Relaxed structures from a DFT study of SiH3(NiPr2) adsorbed on bare Mo(110)

They can include metastable forms and reference structures, such as a clean host or a free molecule. Learned potentials proposed many of the starting structures, and made any amorphous part.

A slab (C6H17Mo64NSi), relaxed in r2SCAN+rVV10 with the first 32 atoms held:
89
Lattice="10.8912 0 0 -3.6304 10.2683 0 0 0 28" pbc="T T F"
Mo 0.908 1.284 5
Mo 3.63 1.284 5
Mo 6.353 1.284 5
Mo 9.076 1.284 5
Mo 0 3.851 5
Mo 2.723 3.851 5
Mo 5.446 3.851 5
Mo 8.168 3.851 5
Mo -0.908 6.418 5
Mo 1.815 6.418 5
Mo 4.538 6.418 5
Mo 7.261 6.418 5
Mo -1.815 8.985 5
Mo 0.908 8.985 5
Mo 3.63 8.985 5
Mo 6.353 8.985 5
Mo 0 0 7.223
Mo 2.723 0 7.223
Mo 5.446 0 7.223
Mo 8.168 0 7.223
Mo -0.908 2.567 7.223
Mo 1.815 2.567 7.223
Mo 4.538 2.567 7.223
Mo 7.261 2.567 7.223
Mo -1.815 5.134 7.223
Mo 0.908 5.134 7.223
Mo 3.63 5.134 7.223
Mo 6.353 5.134 7.223
Mo -2.723 7.701 7.223
Mo 0 7.701 7.223
Mo 2.723 7.701 7.223
Mo 5.446 7.701 7.223
Mo 3.637 1.278 9.445
Mo -0.024 3.834 9.435
Mo 2.711 3.833 9.447
Mo 1.821 6.407 9.435
Mo 3.638 9.009 9.435
Mo 0.912 1.283 9.467
Mo 6.349 1.288 9.45
Mo 9.066 1.277 9.458
Mo 5.435 3.854 9.458
Mo 8.166 3.854 9.45
Mo -0.907 6.422 9.46
Mo 4.533 6.43 9.455
Mo 7.263 6.411 9.45
Mo -1.813 8.982 9.454
Mo 0.912 8.978 9.458
Mo 6.358 8.982 9.463
Mo 0.013 0.006 11.593
Mo 5.426 0.036 11.595
Mo 8.178 0.016 11.572
Mo 1.847 2.539 11.598
Mo 4.552 2.535 11.606
Mo 7.274 2.58 11.59
Mo 9.973 2.592 11.601
Mo 0.863 5.119 11.61
Mo 6.366 5.13 11.608
Mo 9.036 5.168 11.598
Mo -2.717 7.707 11.6
Mo -0.02 7.699 11.624
Mo 2.713 7.739 11.618
Mo 5.467 7.703 11.572
Mo -0.901 10.25 11.592
Mo 3.703 5.083 11.669
H 0.531 3.467 12.685
H 3.775 5.238 13.483
Si 2.271 6.129 13.468
H 2.841 7.698 13.457
H 0.483 8.293 14.533
H 2.272 3.938 14.841
H -0.16 4.21 15.144
N 1.923 5.953 15.128
H -0.571 7.03 15.193
C 0.219 7.74 15.444
H 2.872 8.571 15.483
C 1.91 4.576 15.658
C 0.501 4.107 16.007
C 1.441 7.026 16.016
H -0.173 8.468 16.158
H 0.516 3.056 16.303
C 2.553 8.012 16.366
H 3.89 4.708 16.521
C 2.883 4.419 16.823
H 0.077 4.678 16.836
H 3.421 7.49 16.77
H 1.13 6.535 16.942
H 2.201 8.733 17.107
H 2.905 3.379 17.156
H 2.587 5.034 17.676

A slab (C6H17Mo64NSi), relaxed in r2SCAN+rVV10 with the first 32 atoms held:
89
Lattice="10.8912 0 0 -3.6304 10.2683 0 0 0 28" pbc="T T F"
Mo 0.908 1.284 5
Mo 3.63 1.284 5
Mo 6.353 1.284 5
Mo 9.076 1.284 5
Mo 0 3.851 5
Mo 2.723 3.851 5
Mo 5.446 3.851 5
Mo 8.168 3.851 5
Mo -0.908 6.418 5
Mo 1.815 6.418 5
Mo 4.538 6.418 5
Mo 7.261 6.418 5
Mo -1.815 8.985 5
Mo 0.908 8.985 5
Mo 3.63 8.985 5
Mo 6.353 8.985 5
Mo 0 0 7.223
Mo 2.723 0 7.223
Mo 5.446 0 7.223
Mo 8.168 0 7.223
Mo -0.908 2.567 7.223
Mo 1.815 2.567 7.223
Mo 4.538 2.567 7.223
Mo 7.261 2.567 7.223
Mo -1.815 5.134 7.223
Mo 0.908 5.134 7.223
Mo 3.63 5.134 7.223
Mo 6.353 5.134 7.223
Mo -2.723 7.701 7.223
Mo 0 7.701 7.223
Mo 2.723 7.701 7.223
Mo 5.446 7.701 7.223
Mo 9.082 1.304 9.431
Mo -0.908 6.419 9.449
Mo 1.799 6.405 9.429
Mo -1.813 8.981 9.449
Mo 3.645 8.975 9.432
Mo 0.91 1.28 9.465
Mo 3.631 1.285 9.456
Mo 6.357 1.279 9.457
Mo 0 3.85 9.461
Mo 2.724 3.848 9.462
Mo 5.451 3.85 9.451
Mo 8.159 3.858 9.455
Mo 4.537 6.419 9.471
Mo 7.248 6.425 9.461
Mo 0.913 8.983 9.459
Mo 6.345 8.989 9.467
Mo 0.017 0.011 11.566
Mo 2.733 0.007 11.596
Mo 5.412 0.02 11.598
Mo 8.146 0.025 11.638
Mo 4.533 2.546 11.591
Mo -0.91 2.57 11.582
Mo 1.81 2.565 11.597
Mo 7.243 2.571 11.587
Mo -1.801 5.127 11.573
Mo 0.901 5.137 11.581
Mo 3.611 5.107 11.557
Mo 6.367 5.107 11.648
Mo -2.682 7.697 11.59
Mo -0.005 7.712 11.588
Mo 2.714 7.712 11.634
Mo 5.508 7.666 11.68
H 8.307 0.052 13.446
H 2.784 7.541 13.426
Si 3.876 8.82 13.611
H 5.488 4.945 13.659
H 8.138 7.521 13.925
H 6.611 9.545 13.88
H 7.075 5.719 14.115
N 5.391 7.868 14.096
H 3.364 5.727 14.413
C 6.076 5.456 14.462
C 6.476 8.766 14.646
C 7.821 8.082 14.822
H 3.216 9.251 14.879
C 5.269 6.644 14.975
H -2.305 8.835 15.011
H 6.181 4.688 15.233
C 3.855 6.17 15.286
H 7.831 7.367 15.648
H 3.216 6.968 15.666
H 5.187 10.101 15.787
H 5.704 6.934 15.936
C 6.075 9.485 15.932
H 3.918 5.394 16.051
H 6.891 10.141 16.242
H 5.88 8.791 16.753

A slab (C6H17Mo64NSi), relaxed in r2SCAN+rVV10 with the first 32 atoms held:
89
Lattice="10.8912 0 0 -3.6304 10.2683 0 0 0 28" pbc="T T F"
Mo 0.908 1.284 5
Mo 3.63 1.284 5
Mo 6.353 1.284 5
Mo 9.076 1.284 5
Mo 0 3.851 5
Mo 2.723 3.851 5
Mo 5.446 3.851 5
Mo 8.168 3.851 5
Mo -0.908 6.418 5
Mo 1.815 6.418 5
Mo 4.538 6.418 5
Mo 7.261 6.418 5
Mo -1.815 8.985 5
Mo 0.908 8.985 5
Mo 3.63 8.985 5
Mo 6.353 8.985 5
Mo 0 0 7.223
Mo 2.723 0 7.223
Mo 5.446 0 7.223
Mo 8.168 0 7.223
Mo -0.908 2.567 7.223
Mo 1.815 2.567 7.223
Mo 4.538 2.567 7.223
Mo 7.261 2.567 7.223
Mo -1.815 5.134 7.223
Mo 0.908 5.134 7.223
Mo 3.63 5.134 7.223
Mo 6.353 5.134 7.223
Mo -2.723 7.701 7.223
Mo 0 7.701 7.223
Mo 2.723 7.701 7.223
Mo 5.446 7.701 7.223
Mo 9.062 1.27 9.435
Mo 0.009 3.842 9.431
Mo 1.823 6.439 9.43
Mo -1.81 8.985 9.447
Mo 0.901 1.29 9.472
Mo 3.62 1.291 9.461
Mo 6.35 1.285 9.45
Mo 5.447 3.846 9.45
Mo 8.176 3.848 9.461
Mo 2.716 3.851 9.47
Mo -0.904 6.414 9.453
Mo 4.541 6.415 9.465
Mo 7.261 6.416 9.455
Mo 0.901 8.989 9.453
Mo 3.629 8.986 9.463
Mo 6.355 8.981 9.463
Mo 8.158 0.005 11.583
Mo 4.571 2.556 11.608
Mo 7.256 2.575 11.588
Mo 3.65 5.147 11.566
Mo 6.359 5.138 11.594
Mo 9.043 5.146 11.603
Mo 0.887 5.166 11.624
Mo -0.021 7.71 11.592
Mo 2.72 7.706 11.578
Mo 5.443 7.698 11.595
Mo 8.167 7.674 11.58
Mo -0.89 10.237 11.602
Mo 1.822 10.259 11.584
Mo 7.253 10.256 11.569
Mo 1.874 2.538 11.669
Mo 9.97 2.578 11.652
H -0.722 2.311 13.431
H 1.025 5.234 13.434
Si 0.218 3.741 13.609
H 0.594 0.153 13.858
H 2.417 0.172 13.867
H 4.258 2.201 13.87
H 2.943 4.448 13.89
N 1.7 2.809 14.17
C 1.498 0.302 14.468
C 4.157 2.911 14.714
H 4.993 3.611 14.69
C 2.836 3.664 14.654
H -0.51 4.211 14.823
C 1.49 1.664 15.133
H -2.129 9.768 15.209
H 10.224 1.676 15.484
H 4.263 2.296 15.612
H 2.363 1.676 15.79
H 1.641 4.97 15.918
C 0.265 1.787 16.04
C 2.553 4.374 15.974
H 3.382 5.045 16.206
H 0.241 2.742 16.562
H 0.301 0.99 16.786
H 2.457 3.667 16.802

A slab (C6H17Mo64NSi), relaxed in r2SCAN+rVV10 with the first 32 atoms held:
89
Lattice="10.8912 0 0 -3.6304 10.2683 0 0 0 28" pbc="T T F"
Mo 0.908 1.284 5
Mo 3.63 1.284 5
Mo 6.353 1.284 5
Mo 9.076 1.284 5
Mo 0 3.851 5
Mo 2.723 3.851 5
Mo 5.446 3.851 5
Mo 8.168 3.851 5
Mo -0.908 6.418 5
Mo 1.815 6.418 5
Mo 4.538 6.418 5
Mo 7.261 6.418 5
Mo -1.815 8.985 5
Mo 0.908 8.985 5
Mo 3.63 8.985 5
Mo 6.353 8.985 5
Mo 0 0 7.223
Mo 2.723 0 7.223
Mo 5.446 0 7.223
Mo 8.168 0 7.223
Mo -0.908 2.567 7.223
Mo 1.815 2.567 7.223
Mo 4.538 2.567 7.223
Mo 7.261 2.567 7.223
Mo -1.815 5.134 7.223
Mo 0.908 5.134 7.223
Mo 3.63 5.134 7.223
Mo 6.353 5.134 7.223
Mo -2.723 7.701 7.223
Mo 0 7.701 7.223
Mo 2.723 7.701 7.223
Mo 5.446 7.701 7.223
Mo 9.071 1.262 9.441
Mo 8.155 3.834 9.433
Mo -0.02 3.852 9.447
Mo 1.838 6.433 9.432
Mo 4.542 6.415 9.45
Mo 6.358 8.978 9.446
Mo 0.912 1.283 9.458
Mo 3.63 1.28 9.455
Mo 6.351 1.285 9.46
Mo 2.717 3.852 9.463
Mo 5.441 3.853 9.45
Mo -0.896 6.417 9.456
Mo 7.267 6.411 9.457
Mo -1.822 8.983 9.45
Mo 0.903 8.986 9.462
Mo 3.628 8.983 9.464
Mo 5.46 0.003 11.601
Mo 8.165 0.027 11.584
Mo 1.849 2.541 11.633
Mo 4.521 2.561 11.598
Mo 7.253 2.577 11.584
Mo 9.973 2.554 11.61
Mo 3.665 5.122 11.596
Mo 6.311 5.142 11.603
Mo 0.953 5.158 11.619
Mo -0.004 7.718 11.574
Mo 2.737 7.708 11.575
Mo 5.46 7.72 11.582
Mo 8.16 7.72 11.611
Mo -3.608 10.252 11.61
Mo -0.884 10.261 11.592
Mo 8.996 5.182 11.674
H 0.333 1.61 12.699
Si -0.462 4.256 13.477
H 0.883 5.234 13.464
H -1.771 5.44 13.471
H 2.187 3.296 14.561
H 8.377 3.458 14.814
H 9.471 1.275 15.037
N -0.51 3.841 15.126
H 1.37 1.875 15.232
C 1.755 2.867 15.473
H 1.601 5.651 15.506
C 9.095 3.321 15.633
C 9.159 1.825 15.928
C 0.653 3.766 16.028
H 8.176 1.459 16.23
H 2.568 2.762 16.196
C 1.182 5.153 16.384
H 8.511 5.188 16.555
H 9.859 1.601 16.736
C 8.593 4.133 16.821
H 0.384 5.78 16.783
H 0.289 3.304 16.95
H 7.608 3.776 17.129
H 1.974 5.077 17.133
H 9.261 4.044 17.681

A slab (C6H17Mo64NSi), relaxed in r2SCAN+rVV10 with the first 32 atoms held:
89
Lattice="10.8912 0 0 -3.6304 10.2683 0 0 0 28" pbc="T T F"
Mo 0.908 1.284 5
Mo 3.63 1.284 5
Mo 6.353 1.284 5
Mo 9.076 1.284 5
Mo 0 3.851 5
Mo 2.723 3.851 5
Mo 5.446 3.851 5
Mo 8.168 3.851 5
Mo -0.908 6.418 5
Mo 1.815 6.418 5
Mo 4.538 6.418 5
Mo 7.261 6.418 5
Mo -1.815 8.985 5
Mo 0.908 8.985 5
Mo 3.63 8.985 5
Mo 6.353 8.985 5
Mo 0 0 7.223
Mo 2.723 0 7.223
Mo 5.446 0 7.223
Mo 8.168 0 7.223
Mo -0.908 2.567 7.223
Mo 1.815 2.567 7.223
Mo 4.538 2.567 7.223
Mo 7.261 2.567 7.223
Mo -1.815 5.134 7.223
Mo 0.908 5.134 7.223
Mo 3.63 5.134 7.223
Mo 6.353 5.134 7.223
Mo -2.723 7.701 7.223
Mo 0 7.701 7.223
Mo 2.723 7.701 7.223
Mo 5.446 7.701 7.223
Mo 0.902 1.256 9.434
Mo 2.714 3.866 9.432
Mo 8.17 3.853 9.447
Mo 1.822 6.431 9.445
Mo 4.558 6.436 9.434
Mo -1.812 8.979 9.449
Mo 0.903 8.988 9.448
Mo 3.628 1.29 9.458
Mo 6.353 1.288 9.457
Mo 9.07 1.288 9.465
Mo 0.005 3.839 9.462
Mo 5.453 3.848 9.459
Mo -0.899 6.411 9.457
Mo 7.261 6.412 9.454
Mo 3.625 8.988 9.463
Mo 6.354 8.997 9.46
Mo 5.434 0.024 11.599
Mo 1.823 2.523 11.617
Mo 4.558 2.558 11.614
Mo 7.246 2.568 11.6
Mo 9.959 2.572 11.577
Mo 6.381 5.108 11.611
Mo 9.057 5.138 11.605
Mo 3.65 5.169 11.599
Mo -0.026 7.735 11.61
Mo 2.678 7.728 11.587
Mo 5.415 7.698 11.601
Mo 8.169 7.683 11.583
Mo -0.889 10.234 11.599
Mo 4.531 10.249 11.601
Mo 7.248 10.253 11.569
Mo 0.847 5.196 11.683
H 5.089 6.03 12.71
H 1.615 2.557 13.427
Si 2.287 4.129 13.46
H 0.823 4.998 13.516
H 3.954 2.557 14.619
H 1.973 6.837 14.75
H 5.444 4.476 15.012
N 2.747 4.164 15.1
H 3.64 6.717 15.33
C 3.777 3.189 15.504
C 2.595 6.593 15.617
H 0.201 5.169 15.653
C 5.103 3.86 15.847
H 5.865 3.104 16.049
C 2.326 5.167 16.093
H 2.363 1.761 16.308
H 2.358 7.309 16.406
C 0.866 4.975 16.498
C 3.279 2.27 16.614
H 5.019 4.492 16.734
H 4.034 1.517 16.845
H 0.69 3.956 16.844
H 2.943 4.992 16.978
H 0.599 5.668 17.299
H 3.074 2.828 17.531

A slab (C6H17Mo64NSi), relaxed in rev-vdW-DF2 with the first 32 atoms held:
89
Lattice="10.9054 0 0 -3.6351 10.2817 0 0 0 28.0364" pbc="T T F"
Mo 0.909 1.286 5.007
Mo 3.635 1.286 5.007
Mo 6.361 1.286 5.007
Mo 9.088 1.286 5.007
Mo 0 3.856 5.007
Mo 2.727 3.856 5.007
Mo 5.453 3.856 5.007
Mo 8.179 3.856 5.007
Mo -0.909 6.426 5.007
Mo 1.817 6.426 5.007
Mo 4.544 6.426 5.007
Mo 7.27 6.426 5.007
Mo -1.817 8.997 5.007
Mo 0.909 8.997 5.007
Mo 3.635 8.997 5.007
Mo 6.361 8.997 5.007
Mo 0 0 7.232
Mo 2.727 0 7.232
Mo 5.453 0 7.232
Mo 8.179 0 7.232
Mo -0.909 2.57 7.232
Mo 1.817 2.57 7.232
Mo 4.544 2.57 7.232
Mo 7.27 2.57 7.232
Mo -1.817 5.141 7.232
Mo 0.909 5.141 7.232
Mo 3.635 5.141 7.232
Mo 6.361 5.141 7.232
Mo -2.727 7.711 7.232
Mo 0 7.711 7.232
Mo 2.727 7.711 7.232
Mo 5.453 7.711 7.232
Mo 9.093 1.304 9.441
Mo 1.802 6.415 9.439
Mo 3.651 8.986 9.444
Mo 0.911 1.281 9.475
Mo 3.636 1.288 9.466
Mo 6.366 1.28 9.467
Mo 0 3.854 9.472
Mo 2.727 3.852 9.472
Mo 5.458 3.856 9.463
Mo 8.171 3.862 9.465
Mo -0.908 6.426 9.458
Mo 4.542 6.429 9.483
Mo 7.255 6.434 9.474
Mo -1.816 8.992 9.46
Mo 0.915 8.994 9.468
Mo 6.351 9.002 9.48
Mo 0.017 0.013 11.579
Mo 2.735 0.005 11.612
Mo 5.416 0.022 11.607
Mo -0.911 2.574 11.597
Mo 1.813 2.568 11.611
Mo 4.539 2.551 11.607
Mo 7.255 2.574 11.6
Mo -1.804 5.135 11.588
Mo 0.901 5.143 11.597
Mo 3.615 5.113 11.57
Mo -2.686 7.707 11.601
Mo -0.005 7.719 11.601
Mo 2.716 7.72 11.646
Mo 8.157 0.025 11.653
Mo 6.376 5.113 11.657
Mo 5.52 7.674 11.7
H 2.785 7.535 13.445
H 8.304 0.067 13.471
Si 3.863 8.838 13.637
H 5.517 4.952 13.692
H 6.607 9.576 13.911
H 8.159 7.572 13.973
N 5.39 7.885 14.129
H 7.1 5.746 14.17
H 3.362 5.728 14.434
C 6.092 5.472 14.509
C 6.469 8.797 14.688
C 7.822 8.123 14.879
H 3.187 9.272 14.906
C 5.268 6.658 15.013
H -2.322 8.889 15.083
H 6.197 4.701 15.289
C 3.85 6.175 15.316
H 3.201 6.975 15.7
H 7.831 7.399 15.709
H 5.15 10.134 15.816
H 5.697 6.955 15.985
C 6.049 9.522 15.971
H 3.913 5.391 16.087
H 6.862 10.192 16.286
H 5.852 8.825 16.8

A slab (C6H17Mo64NSi), relaxed in vdW-DF2 with the first 32 atoms held:
89
Lattice="11.1831 0 0 -3.7277 10.5435 0 0 0 28.7504" pbc="T T F"
Mo 0.932 1.318 5.134
Mo 3.727 1.318 5.134
Mo 6.523 1.318 5.134
Mo 9.319 1.318 5.134
Mo 0 3.954 5.134
Mo 2.796 3.954 5.134
Mo 5.592 3.954 5.134
Mo 8.387 3.954 5.134
Mo -0.932 6.59 5.134
Mo 1.864 6.59 5.134
Mo 4.66 6.59 5.134
Mo 7.456 6.59 5.134
Mo -1.864 9.226 5.134
Mo 0.932 9.226 5.134
Mo 3.727 9.226 5.134
Mo 6.523 9.226 5.134
Mo 0 0 7.417
Mo 2.796 0 7.417
Mo 5.592 0 7.417
Mo 8.387 0 7.417
Mo -0.932 2.636 7.417
Mo 1.864 2.636 7.417
Mo 4.66 2.636 7.417
Mo 7.456 2.636 7.417
Mo -1.864 5.272 7.417
Mo 0.932 5.272 7.417
Mo 3.727 5.272 7.417
Mo 6.523 5.272 7.417
Mo -2.796 7.907 7.417
Mo 0 7.907 7.417
Mo 2.796 7.907 7.417
Mo 5.592 7.907 7.417
Mo 0.934 1.314 9.717
Mo 3.726 1.319 9.704
Mo 6.532 1.311 9.715
Mo 9.326 1.335 9.686
Mo 0 3.954 9.717
Mo 2.8 3.954 9.717
Mo 5.595 3.953 9.701
Mo 8.386 3.954 9.707
Mo -0.933 6.59 9.706
Mo 1.851 6.579 9.69
Mo 4.65 6.601 9.733
Mo 7.449 6.595 9.708
Mo -1.863 9.222 9.705
Mo 0.941 9.22 9.719
Mo 3.732 9.221 9.694
Mo 6.508 9.227 9.733
Mo 0.017 0.01 11.883
Mo 2.794 0.003 11.908
Mo 5.54 0.031 11.895
Mo -0.931 2.639 11.888
Mo 1.863 2.631 11.903
Mo 4.658 2.626 11.898
Mo 7.445 2.645 11.899
Mo -1.86 5.269 11.897
Mo 0.927 5.275 11.89
Mo 3.722 5.256 11.883
Mo 6.542 5.252 11.89
Mo -2.772 7.902 11.897
Mo -0.004 7.911 11.899
Mo 8.371 0.015 11.966
Mo 2.786 7.926 11.979
Mo 5.654 7.86 11.956
H 8.446 0.07 13.816
H 2.891 7.813 13.828
Si 3.851 9.181 14.068
H 4.063 5.66 14.588
H 6.57 9.826 14.59
H 7.833 7.663 14.719
H 5.825 5.62 14.826
N 5.177 8.305 14.941
H 2.922 9.811 15.052
C 4.867 5.798 15.321
C 6.363 9.13 15.408
C 7.642 8.288 15.598
H -2.685 8.954 15.732
C 4.817 7.206 15.94
H 2.616 7.315 16.038
H 4.735 5.037 16.096
H 8.922 0.086 16.499
H 7.594 7.632 16.471
H 5.6 7.232 16.699
C 3.482 7.423 16.694
C 6.058 9.981 16.663
H 10.645 0.071 16.897
H 3.439 8.408 17.161
H 3.395 6.669 17.481
H 5.857 9.356 17.538

A slab (C6H17Mo64NSi), relaxed in rev-vdW-DF2 with the first 32 atoms held:
89
Lattice="10.9054 0 0 -3.6351 10.2817 0 0 0 28.0364" pbc="T T F"
Mo 0.909 1.286 5.007
Mo 3.635 1.286 5.007
Mo 6.361 1.286 5.007
Mo 9.088 1.286 5.007
Mo 0 3.856 5.007
Mo 2.727 3.856 5.007
Mo 5.453 3.856 5.007
Mo 8.179 3.856 5.007
Mo -0.909 6.426 5.007
Mo 1.817 6.426 5.007
Mo 4.544 6.426 5.007
Mo 7.27 6.426 5.007
Mo -1.817 8.997 5.007
Mo 0.909 8.997 5.007
Mo 3.635 8.997 5.007
Mo 6.361 8.997 5.007
Mo 0 0 7.232
Mo 2.727 0 7.232
Mo 5.453 0 7.232
Mo 8.179 0 7.232
Mo -0.909 2.57 7.232
Mo 1.817 2.57 7.232
Mo 4.544 2.57 7.232
Mo 7.27 2.57 7.232
Mo -1.817 5.141 7.232
Mo 0.909 5.141 7.232
Mo 3.635 5.141 7.232
Mo 6.361 5.141 7.232
Mo -2.727 7.711 7.232
Mo 0 7.711 7.232
Mo 2.727 7.711 7.232
Mo 5.453 7.711 7.232
Mo 0.903 1.258 9.444
Mo 2.716 3.871 9.443
Mo 4.564 6.444 9.441
Mo 3.631 1.292 9.469
Mo 6.361 1.289 9.467
Mo 9.082 1.289 9.475
Mo 0.009 3.845 9.476
Mo 5.461 3.852 9.468
Mo 8.181 3.857 9.457
Mo -0.898 6.418 9.469
Mo 1.823 6.435 9.459
Mo 7.271 6.42 9.464
Mo -1.816 8.991 9.46
Mo 0.905 9 9.46
Mo 3.63 8.998 9.472
Mo 6.362 9.009 9.469
Mo 5.443 0.021 11.614
Mo 1.826 2.524 11.63
Mo 4.566 2.56 11.623
Mo 7.257 2.571 11.616
Mo 9.97 2.574 11.59
Mo 6.395 5.111 11.623
Mo 9.069 5.143 11.62
Mo 3.657 5.178 11.607
Mo -0.022 7.746 11.625
Mo 2.685 7.74 11.6
Mo 5.422 7.71 11.613
Mo 8.18 7.694 11.595
Mo -0.893 10.248 11.611
Mo 4.538 10.264 11.614
Mo 7.259 10.267 11.586
Mo 0.843 5.208 11.699
H 5.101 6.032 12.731
H 1.61 2.565 13.452
Si 2.303 4.136 13.483
H 0.845 5.006 13.554
H 4.078 2.624 14.559
H 2.007 6.847 14.835
H 5.505 4.586 15.031
N 2.807 4.166 15.123
H 3.681 6.732 15.434
C 3.88 3.212 15.482
H 0.233 5.125 15.701
C 2.627 6.584 15.709
C 5.189 3.917 15.846
H 5.984 3.174 16.009
C 2.37 5.138 16.146
H 2.516 1.69 16.225
C 0.908 4.917 16.546
H 2.372 7.283 16.52
C 3.423 2.219 16.552
H 4.212 1.476 16.741
H 5.092 4.51 16.768
H 0.743 3.879 16.869
H 2.992 4.944 17.035
H 0.63 5.589 17.372
H 3.206 2.727 17.505

A slab (C6H17Mo64NSi), relaxed in vdW-DF2 with the first 32 atoms held:
89
Lattice="11.1831 0 0 -3.7277 10.5435 0 0 0 28.7504" pbc="T T F"
Mo 0.932 1.318 5.134
Mo 3.727 1.318 5.134
Mo 6.523 1.318 5.134
Mo 9.319 1.318 5.134
Mo 0 3.954 5.134
Mo 2.796 3.954 5.134
Mo 5.592 3.954 5.134
Mo 8.387 3.954 5.134
Mo -0.932 6.59 5.134
Mo 1.864 6.59 5.134
Mo 4.66 6.59 5.134
Mo 7.456 6.59 5.134
Mo -1.864 9.226 5.134
Mo 0.932 9.226 5.134
Mo 3.727 9.226 5.134
Mo 6.523 9.226 5.134
Mo 0 0 7.417
Mo 2.796 0 7.417
Mo 5.592 0 7.417
Mo 8.387 0 7.417
Mo -0.932 2.636 7.417
Mo 1.864 2.636 7.417
Mo 4.66 2.636 7.417
Mo 7.456 2.636 7.417
Mo -1.864 5.272 7.417
Mo 0.932 5.272 7.417
Mo 3.727 5.272 7.417
Mo 6.523 5.272 7.417
Mo -2.796 7.907 7.417
Mo 0 7.907 7.417
Mo 2.796 7.907 7.417
Mo 5.592 7.907 7.417
Mo 0.929 1.294 9.69
Mo 3.721 1.326 9.712
Mo 6.525 1.321 9.708
Mo 9.315 1.322 9.719
Mo 0.012 3.943 9.726
Mo 2.782 3.97 9.702
Mo 5.598 3.954 9.713
Mo 8.389 3.957 9.697
Mo -0.92 6.581 9.711
Mo 1.872 6.596 9.709
Mo 4.683 6.61 9.68
Mo 7.455 6.585 9.708
Mo -1.863 9.221 9.704
Mo 0.927 9.23 9.701
Mo 3.723 9.228 9.715
Mo 6.524 9.24 9.714
Mo 5.582 0.021 11.909
Mo 1.887 2.596 11.947
Mo 4.697 2.617 11.908
Mo 7.442 2.639 11.912
Mo 10.224 2.634 11.878
Mo 6.555 5.238 11.917
Mo 3.74 5.3 11.929
Mo 9.295 5.275 11.912
Mo -0.024 7.942 11.918
Mo 2.754 7.938 11.889
Mo 5.553 7.907 11.912
Mo 8.389 7.893 11.888
Mo -0.922 10.521 11.907
Mo 4.657 10.518 11.911
Mo 7.443 10.528 11.885
Mo 0.849 5.351 12.001
H 5.253 6.175 13.029
H 1.742 2.75 13.812
Si 2.361 4.303 13.86
H 0.919 5.099 13.898
H 4.326 3.001 15.014
H 1.728 6.998 15.322
N 2.847 4.38 15.522
H 5.505 5.104 15.576
C 4.022 3.54 15.921
H 3.377 7.04 15.965
H 0.13 5.011 16.051
C 2.345 6.765 16.194
C 5.235 4.391 16.358
H 6.096 3.744 16.544
H 2.817 1.854 16.601
C 2.245 5.268 16.567
C 0.793 4.857 16.905
C 3.641 2.47 16.968
H 1.996 7.385 17.024
H 4.497 1.82 17.167
H 0.746 3.803 17.189
H 5.031 4.946 17.277
H 2.843 5.12 17.47
H 0.415 5.457 17.737
H 3.338 2.924 17.915
